Relaxed surfaces of RbNbO3 (P2/c)

Miller indices refer to the conventional cell with roughly a = 8.8 Å, b = 5.1 Å, c = 16.6 Å, beta = 112.5°. A slab's termination, or an adsorbate's site, needn't be the most stable one. Unless it was free, the lattice is the bulk crystal's, which may come from another functional.

A (110) slab (24 Nb, 72 O and 24 Rb atoms), relaxed in r2SCAN with the first 53 atoms held:
120
Lattice="10.2651 0 0 4.5806 15.6656 0 0 0 29.7208" pbc="T T F"
Rb 12.536 9.381 12.261
O 12.965 12.171 12.282
O 8.817 1.619 12.525
O 10.316 6.416 12.482
Nb 8.796 7.347 12.481
O 6.537 8.23 12.582
O 14.47 14.811 12.615
O 7.6 5.752 12.69
Nb 5.668 5.941 12.824
O 5.202 4.215 12.862
O 3.795 6.83 13.105
O 7.108 14.116 13.107
Nb 12.858 13.69 13.22
O 1.215 1.102 13.415
Rb 2.584 3.507 13.447
Rb 9.724 11.237 13.929
O 11.092 13.642 13.962
Nb 9.714 1.055 14.156
O 5.2 0.629 14.269
O 8.512 7.914 14.272
O 7.106 10.529 14.514
Nb 6.64 8.803 14.552
O 4.708 8.993 14.686
O 5.771 6.515 14.794
O 12.683 15.6 14.761
Nb 3.511 7.397 14.896
O 12.257 8.329 14.894
O 13.756 13.125 14.852
O 9.608 2.573 15.095
Rb 10.037 5.363 15.115
Rb 6.657 3.123 15.254
O 2.871 5.52 15.324
Nb 10.717 15.152 15.266
O 4.899 15.467 15.587
Rb 6.839 13.067 15.721
Rb 2.93 0.757 15.987
O 9.451 14.022 16.121
O 6.898 8.304 16.384
Nb 13.898 14.338 16.443
Rb 13.377 10.701 16.454
Rb 9.998 8.46 16.593
O 10.426 11.25 16.614
O 7.778 5.495 16.814
Nb 6.258 6.426 16.812
O 6.278 0.698 16.856
O 3.998 7.309 16.914
O 11.932 13.89 16.947
O 5.061 4.831 17.022
O 2.664 3.294 17.194
Nb 3.129 5.02 17.156
O 11.522 5.909 17.436
O 4.569 13.195 17.439
Nb 10.32 12.769 17.552
Rb 6.199 1.54 7.782
O 5.283 13.481 7.764
O 1.634 0.634 8.333
Nb 5.239 14.738 8.971
O 4.023 2.093 9.171
Rb 12.85 11.823 9.34
O 10.373 10.006 9.385
O 13.64 14.753 9.403
Nb 2.361 1.77 9.78
O 7.011 9.682 9.804
O 7.788 1.626 9.938
O 1.718 3.403 10.235
Nb 8.968 9.823 10.475
O 6.124 14.045 10.518
O 0.396 0.79 10.637
Rb 2.598 6.102 10.559
O 8.202 7.655 10.628
O 4.461 9.03 10.576
Nb 6.085 8.294 10.702
Nb 8.728 0.431 10.903
O 5.526 6.402 10.897
Rb 9.246 4.008 10.973
O 8.662 11.455 11.192
O 2.962 0.752 11.353
Rb 9.389 13.998 11.43
Rb 5.598 1.793 11.715
O 12.043 14.927 11.738
Rb 5.928 11.656 11.925
O 9.705 9.122 12.12
Nb 6.143 15.272 12.146
O 8.948 0.134 17.821
Rb 9.886 2.925 17.935
O 8.524 12.619 18.336
Nb 7.15 0.128 18.503
O 5.961 7.053 18.62
Rb 7.472 9.899 18.644
O 4.651 9.664 18.827
Nb 4.166 7.955 18.882
O 12.517 8.091 18.869
O 10.268 14.524 18.924
O 11.31 12.074 19.148
O 3.35 5.369 19.164
Nb 11.113 6.655 19.198
O 9.723 7.796 19.263
O 7.629 15.548 19.313
O 6.99 1.628 19.456
Rb 4.274 2.373 19.489
O 10.128 5.002 19.686
Nb 8.197 13.914 19.806
Rb 4.284 12.124 20.042
O 12.53 14.682 20.212
Rb 5.011 15.616 20.22
O 6.717 13.202 20.514
Rb 7.656 6.16 20.634
Nb 11.307 13.32 20.623
O 4.164 7.467 20.796
O 10.583 2.609 20.971
Nb 3.654 5.573 21.012
O 11.814 6.445 20.986
Rb 11.789 9.489 21.232
O 5.227 4.799 21.312
O 9.523 13.677 21.265
Nb 10.865 4.355 21.378
O 12.138 12.271 21.799
O 2.539 4.312 21.934
Rb 7.837 2.536 21.956
O 9.568 4.72 22.541

A (110) slab (40 Nb, 120 O and 40 Rb atoms), relaxed in r2SCAN with the first 53 atoms held:
200
Lattice="10.2651 0 0 4.5806 15.6656 0 0 0 38.3844" pbc="T T F"
Rb 9.998 8.46 16.593
O 10.426 11.25 16.614
O 7.778 5.495 16.814
Nb 6.258 6.426 16.812
O 6.278 0.698 16.856
O 3.998 7.309 16.914
O 11.932 13.89 16.947
O 5.061 4.831 17.022
O 2.664 3.294 17.194
Nb 3.129 5.02 17.156
O 11.522 5.909 17.436
O 4.569 13.195 17.439
Nb 10.32 12.769 17.552
O 8.942 0.181 17.747
Rb 10.31 2.586 17.779
Rb 7.186 10.316 18.261
O 8.554 12.721 18.293
Nb 7.176 0.134 18.488
O 5.974 6.993 18.604
O 7.242 15.374 18.601
O 4.567 9.608 18.846
Nb 4.102 7.882 18.884
O 12.435 8.072 19.018
O 3.233 5.594 19.126
O 10.145 14.679 19.093
Nb 11.238 6.476 19.228
O 9.718 7.408 19.226
O 11.218 12.204 19.184
O 7.07 1.652 19.426
Rb 7.498 4.442 19.447
Rb 4.119 2.202 19.586
Nb 8.179 14.231 19.597
O 10.598 4.599 19.656
O 12.626 14.546 19.919
Rb 4.301 12.146 20.053
Rb 4.972 15.501 20.318
O 6.913 13.101 20.452
O 4.36 7.383 20.716
Rb 10.839 9.78 20.786
Nb 11.359 13.417 20.774
Rb 7.459 7.539 20.925
O 7.888 10.329 20.945
O 5.239 4.574 21.146
Nb 3.72 5.505 21.144
O 11.725 6.388 21.246
O 8.321 15.443 21.188
O 9.394 12.969 21.279
O 2.523 3.91 21.354
O 10.39 2.373 21.526
Nb 10.856 4.099 21.488
O 8.984 4.988 21.768
O 12.296 12.274 21.771
Nb 7.782 11.848 21.884
Rb 6.251 1.411 7.858
O 5.503 13.473 8.051
O 1.772 0.708 8.439
O 4.142 2.194 9.24
O 10.123 10.086 9.209
Rb 3.485 11.703 9.196
Nb 5.422 14.83 9.161
O 13.819 14.833 9.535
Nb 2.467 1.923 9.835
O 6.979 9.805 9.855
O 7.876 1.687 9.974
O 1.798 3.578 10.141
O 4.332 9.017 10.315
Rb 2.727 6.352 10.364
Nb 8.927 9.88 10.482
O 0.476 0.972 10.744
O 8.159 7.769 10.728
O 6.321 14.261 10.733
Nb 5.987 8.462 10.761
Rb 9.274 4.061 10.889
O 5.589 6.536 10.924
Nb 8.822 0.538 10.98
O 8.716 11.46 11.355
O 3.01 1.062 11.512
Rb 9.417 14.066 11.551
Rb 5.691 1.881 11.794
O 12.141 15.004 11.774
O 9.964 9.062 11.988
Rb 6.055 11.88 12.229
O 13.219 12.287 12.157
Rb 12.694 9.524 12.292
Nb 6.221 15.565 12.344
O 10.386 6.241 12.388
Nb 9.005 7.404 12.419
O 8.788 1.722 12.633
O 6.222 8.735 12.597
O 7.596 5.931 12.736
O 14.585 14.949 12.738
Nb 5.696 5.992 12.82
O 5.204 4.29 12.906
Rb 2.406 3.886 13.082
O 3.828 6.886 13.056
Nb 12.959 13.731 13.175
O 7.178 14.451 13.351
O 1.202 1.377 13.584
Rb 9.748 11.14 13.924
O 11.192 13.626 13.923
O 8.442 8.116 14.136
O 5.263 0.591 14.245
Nb 9.65 1.159 14.268
Nb 6.63 8.911 14.654
O 5.782 6.577 14.78
O 4.686 9.02 14.814
O 7.075 10.632 14.762
O 13.82 13.165 14.835
O 12.703 15.615 14.801
Nb 3.516 7.406 14.886
O 12.25 8.315 14.868
Rb 9.996 5.355 15.129
O 9.415 2.638 15.235
Rb 6.551 3.108 15.321
O 2.891 5.527 15.311
Nb 10.753 15.118 15.263
O 4.899 15.545 15.638
Rb 6.87 13.17 15.85
Rb 2.978 0.823 15.927
O 9.475 13.999 16.1
O 6.946 8.298 16.425
Nb 13.913 14.353 16.441
Rb 13.373 10.739 16.473
Rb 7.803 1.593 22.137
O 10.977 14.919 22.089
Rb 4.556 9.496 22.454
O 6 11.826 22.602
Nb 9.216 14.896 22.826
O 3.437 6.042 22.944
O 4.662 14.495 22.902
O 12.317 8.639 23.186
Nb 11.842 6.919 23.253
O 9.907 7.155 23.362
O 7.575 13.78 23.41
O 10.956 4.66 23.468
O 7.206 6.53 23.54
O 8.681 11.294 23.511
Nb 8.714 5.583 23.552
O 4.505 0.745 23.76
Rb 4.933 3.525 23.783
Rb 1.559 1.286 23.902
O 7.97 3.71 23.933
Nb 5.616 13.353 23.873
O 10.049 13.635 24.272
Rb 11.909 11.104 24.354
O 4.289 12.196 24.698
Rb 12.648 14.497 24.909
O 12.076 6.399 25.081
Rb 4.969 6.72 25.135
Rb 8.248 8.882 25.138
O 5.273 9.457 25.095
Nb 8.768 12.52 25.109
O 2.651 3.575 25.509
Nb 11.402 4.499 25.508
O 6.802 12.006 25.491
O 5.739 14.528 25.472
O 10.148 2.97 25.601
O 9.171 5.456 25.586
O 7.664 1.473 25.748
Nb 8.193 3.176 25.731
Nb 5.143 10.973 26.034
O 9.694 11.395 26.136
O 6.439 4.12 26.164
O 8.36 13.977 26.459
Rb 4.634 1.154 26.603
O 3.351 10.778 26.876
Nb 6.566 13.95 27.153
O 11.113 5.127 27.309
Rb 2.424 8.026 27.297
Nb 9.339 6.086 27.535
O 9.864 7.784 27.487
O 5.099 12.679 27.481
O 7.428 6.276 27.563
O 6.132 10.221 27.653
O 8.522 3.468 27.786
Nb 5.987 4.884 27.892
O 4.617 6.05 27.925
O 12.728 13.685 27.876
Rb 9.345 0.53 28.121
O 6.372 15.435 28.117
O 4.958 3.244 28.351
Nb 13.295 12.038 28.36
Rb 9.416 10.238 28.68
O 7.36 12.789 28.778
Rb 10.108 13.768 28.839
O 11.825 11.34 29.098
Nb 6.141 11.399 29.152
Rb 2.524 4.417 29.379
O 9.33 5.574 29.449
O 5.38 0.794 29.552
Nb 8.81 3.679 29.622
O 6.706 4.614 29.657
O 4.362 11.756 29.802
Nb 5.714 2.52 30
O 10.381 2.903 29.965
Rb 6.79 7.565 30.029
O 6.978 10.354 30.332
O 7.661 2.417 30.51
Rb 2.587 0.828 30.575
O 4.452 2.891 31.202

A (21-2) slab (32 Nb, 96 O and 32 Rb atoms), relaxed in r2SCAN with the first 68 atoms held:
160
Lattice="13.5476 0 0 1.5475 15.4254 0 0 0 29.0886" pbc="T T F"
O 5.217 8.648 12.31
O 4.631 14.556 12.33
Rb 13.003 3.61 12.416
Nb 9.19 5.873 12.387
O 3.136 11.89 12.355
Nb 6.681 14.897 12.379
Rb 9.086 1.453 12.589
Rb 5.911 3.642 12.692
Rb 2.846 5.82 12.7
Nb 12.353 7.217 12.663
Nb 2.839 13.621 12.692
O 8.621 4.229 12.801
O 7.895 9.315 12.802
O 14.477 13.742 12.796
O 4.465 1.298 12.959
O 11.046 5.724 12.953
O 10.321 10.81 12.954
Nb 2.555 1.418 13.063
Nb 6.589 7.822 13.092
Rb 2.548 9.22 13.055
Rb 13.03 11.398 13.063
Rb 9.856 13.586 13.166
Rb 5.938 11.43 13.339
Nb 12.261 0.142 13.376
O 0.763 0.484 13.426
O 2.258 3.149 13.401
O 13.725 6.391 13.445
Nb 9.751 9.166 13.368
O 5.719 6.15 13.845
O 7.17 14.159 13.926
O 8.697 7.037 14.006
O 11.55 8.305 13.999
O 12.261 14.716 14.078
O 11.968 1.796 14.472
O 3.127 13.629 14.617
O 2.834 0.71 15.011
O 3.545 7.12 15.09
O 6.398 8.388 15.082
O 7.925 1.266 15.163
O 9.376 9.275 15.244
O 1.37 9.034 15.643
Rb 9.157 3.996 15.749
Nb 5.344 6.259 15.721
O 12.837 12.276 15.688
O 14.333 14.942 15.663
Nb 2.834 15.283 15.712
Rb 5.239 1.839 15.922
Rb 2.065 4.028 16.025
Rb 12.547 6.205 16.033
Nb 8.506 7.603 15.997
Nb 12.54 14.007 16.026
O 4.774 4.615 16.135
O 4.049 9.701 16.135
O 10.63 14.128 16.13
O 0.618 1.684 16.292
O 7.2 6.11 16.286
O 6.474 11.196 16.287
Nb 12.256 1.804 16.396
Nb 2.743 8.208 16.425
Rb 12.249 9.606 16.389
Rb 9.184 11.783 16.397
Rb 6.009 13.972 16.5
Nb 8.414 0.528 16.71
O 11.959 3.535 16.734
Nb 5.905 9.552 16.701
Rb 2.092 11.815 16.673
O 10.464 0.869 16.759
O 9.878 6.777 16.779
O 10.45 13.768 7.501
O 3.591 7.771 7.982
O 11.3 6.392 8.342
O 1.239 5.493 8.43
Rb 10.268 11.258 8.449
O 2.046 0.545 8.528
O 13.887 7.78 8.605
O 10.603 0.326 8.687
O 8 14.889 8.725
Rb 9.91 3.43 8.818
O 7.434 11.94 8.762
Nb 10.525 14.936 8.844
O 8.92 8.151 8.935
Rb 2.866 3.317 9.044
Nb 12.985 5.743 9.035
Nb 2.37 7.115 9.08
Rb 12.998 1.316 9.188
O 4.985 13.482 9.206
O 8.056 1.383 9.33
O 12.61 4.007 9.337
Rb 5.967 6.079 9.289
Nb 6.859 13.484 9.402
Rb 3.088 11.167 9.474
O 11.611 8.92 9.613
Nb 10.345 7.469 9.71
O 13.857 10.79 9.694
O 5.645 2.798 9.787
Nb 6.312 1.143 9.922
Nb 13.56 9.055 10.026
Nb 4.095 15.187 10.016
O 3.354 5.942 10.1
Rb 6.977 9.597 10.066
Rb 13.419 13.569 10.065
O 4.543 0.142 10.282
O 1.97 8.535 10.377
O 10.632 13.931 10.377
O 9.614 5.749 10.505
O 2.613 14.208 10.684
O 12.716 6.469 10.755
O 2.201 1.388 11.156
O 7.103 13.274 11.3
O 6.676 0.549 11.739
O 7.378 6.732 11.745
O 10.21 7.956 11.746
O 11.797 0.857 11.82
O 13.238 8.856 11.918
O 1.857 6.57 17.171
O 4.885 7.469 17.343
O 7.717 8.694 17.343
O 3.299 14.568 17.269
O 8.419 14.877 17.35
O 7.992 2.151 17.788
O 12.894 14.037 17.933
O 2.379 8.956 18.334
O 12.482 1.217 18.404
O 5.481 9.676 18.583
O 4.463 1.494 18.712
O 13.125 6.89 18.712
O 10.552 15.283 18.807
Rb 1.676 1.857 19.024
Rb 8.118 5.828 19.022
O 11.741 9.483 18.989
Nb 11 0.239 19.073
Nb 1.536 6.371 19.063
Nb 8.783 14.283 19.166
O 9.45 12.627 19.302
O 1.239 4.635 19.394
Nb 4.75 7.956 19.379
O 3.484 6.506 19.475
Rb 12.007 4.259 19.615
Nb 8.236 1.942 19.686
Rb 9.129 9.346 19.799
O 2.486 11.419 19.752
O 7.039 14.043 19.759
O 10.11 1.943 19.882
Rb 2.097 14.11 19.901
Nb 12.725 8.31 20.008
Rb 12.229 12.108 20.044
Nb 2.11 9.683 20.053
Nb 4.57 0.489 20.245
O 6.175 7.274 20.154
O 7.661 3.486 20.327
Rb 5.185 11.996 20.271
O 7.095 0.537 20.363
O 4.493 15.099 20.402
O 1.208 7.645 20.483
Rb 4.828 4.167 20.64
O 13.049 14.88 20.561
O 3.795 9.034 20.747
O 13.856 9.932 20.659
O 11.504 7.654 21.107
O 4.645 1.657 21.587

A (21-4) slab (32 Nb, 96 O and 32 Rb atoms), relaxed in r2SCAN with the first 54 atoms held:
160
Lattice="13.5476 0 0 -6.1454 17.5155 0 0 0 27.5381" pbc="T T F"
O 10.319 3.848 11.809
Rb 4.556 12.836 11.819
Nb 8.41 3.999 11.859
Nb 10.988 1.938 11.968
O 8.939 1.604 12.052
Nb -1.788 12.905 12.128
Nb 0.813 10.835 12.218
Nb 8.597 11.557 12.384
Nb -2.349 9.487 12.475
Nb 4.568 2.938 12.635
O 6.617 3.272 12.55
Nb 7.146 0.878 12.743
O 5.236 1.029 12.794
Rb 4.854 9.556 12.784
O 4.275 4.884 13.019
O 0.01 12.349 13.039
O -0.493 9.564 13.055
O 1.298 16.664 13.09
Rb 0.615 1.026 13.195
O 2.185 10.368 13.256
Rb 1.464 7.405 13.363
O 10.629 8.124 13.483
O -2.842 11.179 13.528
O 3.021 2.417 13.608
Rb 7.919 7.539 13.606
O 11.477 1.845 13.679
O 7.727 10.298 13.717
O -2.164 13.72 13.821
O 8.689 4.085 13.93
O 0.232 4.657 13.859
Rb -2.356 16.478 13.933
O 8.406 12.838 14.01
O -5.065 15.894 14.055
Rb 4.1 16.613 14.176
Rb 11.094 5.476 14.343
O 3.378 13.649 14.282
O 4.266 7.354 14.448
O 7.434 1.618 14.52
O 5.554 11.668 14.499
O 6.057 14.453 14.484
O 6.473 5.473 14.745
Nb 4.564 5.625 14.795
Rb 0.709 14.461 14.754
Nb 7.142 3.564 14.903
O 5.092 3.23 14.988
Nb 7.913 14.531 15.063
Nb -3.033 12.46 15.154
Nb 4.751 13.183 15.32
Nb 7.352 11.112 15.41
O 2.771 4.898 15.486
Nb 0.721 4.564 15.57
Nb 3.299 2.503 15.679
O 1.39 2.654 15.729
Rb 1.008 11.182 15.72
O 5.365 9.928 7.527
Rb 4.903 13.165 7.794
O 7.687 1.488 8.01
O 12.136 3.322 8.114
O 2.29 12.878 8.129
O 2.291 9.729 8.226
Rb 4.964 2.052 8.288
O -2.832 17.367 8.405
O -2.817 10.254 8.529
O -0.292 8.441 8.57
O 5.78 17.451 8.577
O 0.614 1.382 8.732
Rb -2.834 13.729 8.678
O -5.066 15.516 8.736
O -0.042 11.236 8.761
Nb 4.408 9.414 8.944
Rb 7.742 10.752 8.877
Nb 12.36 1.878 9.067
Nb 1.899 11.427 9.057
Nb -4.507 17.213 9.09
O 3.322 7.674 9.19
Nb 1.43 8.073 9.442
Nb -1.305 9.93 9.388
Nb 8.34 1.429 9.626
O 2.831 16.948 9.603
Rb -1.573 5.685 9.711
O 3.88 11.074 9.743
O 10.403 1.637 9.781
Nb 4.649 16.762 9.916
Rb 8.888 7.817 9.975
O 4.9 14.979 10.036
O 8.084 3.328 10.097
O 5.728 8.816 10.095
O 1.028 6.505 10.238
Rb 5.177 5.954 10.52
Rb 1.485 14.781 10.552
O 6.875 0.832 10.693
Rb -1.52 16.905 10.666
O -1.993 8.611 10.777
O 1.156 9.353 10.774
O 4.097 3.022 10.915
O 1.625 12.032 10.882
O -4.283 17.218 10.902
O 12.614 2.406 10.958
O -1.369 11.145 11.101
O -1.222 14.214 11.055
Rb 1.453 3.937 11.295
O 7.216 11.976 11.337
Rb 7.674 14.924 11.396
O 8.072 5.737 11.541
O -3.648 12.831 11.538
O 9.366 10.019 11.573
O 5.148 17.444 11.645
O 0.416 6.574 15.893
O 3.638 0.765 15.997
O 9.212 11.186 16
O -3.802 13.999 15.965
Rb -2.111 9.094 16.143
Rb 10.256 2.565 16.243
O -1.652 12.042 16.202
O 6.933 12.872 16.437
O 6.786 9.804 16.483
O 7.613 3.48 16.623
O -0.904 4.096 16.581
O 9.847 6.799 16.636
O 3.939 11.986 16.656
O 4.834 5.67 16.845
O 4.407 14.665 16.764
O 7.557 15.407 16.761
Rb 7.084 7.113 16.872
Rb 6.533 0.548 17.018
Rb 4.079 9.237 16.987
O 4.536 17.512 17.3
O 3.625 3.174 17.441
O -0.165 15.202 17.443
O 0.664 9.039 17.502
Nb 0.915 7.255 17.622
Rb -3.324 16.2 17.563
Rb -0.265 0.817 17.827
O 1.306 4.865 17.757
O 1.684 12.944 17.795
Nb 3.369 5.073 17.912
O 2.733 7.07 17.935
Nb 4.133 15.945 18.096
Nb 6.869 14.088 18.151
O 2.242 16.344 18.348
Nb 10.071 6.805 18.448
Nb -0.65 4.624 18.471
Nb 3.665 12.591 18.481
Nb 1.156 14.603 18.595
Rb -2.179 13.266 18.661
O 11.096 5.12 18.806
O -2.918 8.501 18.802
O 5.606 12.781 18.777
Rb 8.398 10.288 18.86
O -0.216 6.567 18.961
O 8.38 13.763 19.009
O 5.856 15.577 18.968
O 8.395 6.65 19.133
Rb 6.746 4.45 19.25
O 3.273 14.289 19.312
O -0.426 3.18 19.424
O 3.274 11.14 19.409
O 4.022 5.014 19.528
Rb 0.661 10.853 19.744
O 0.199 14.09 20.011
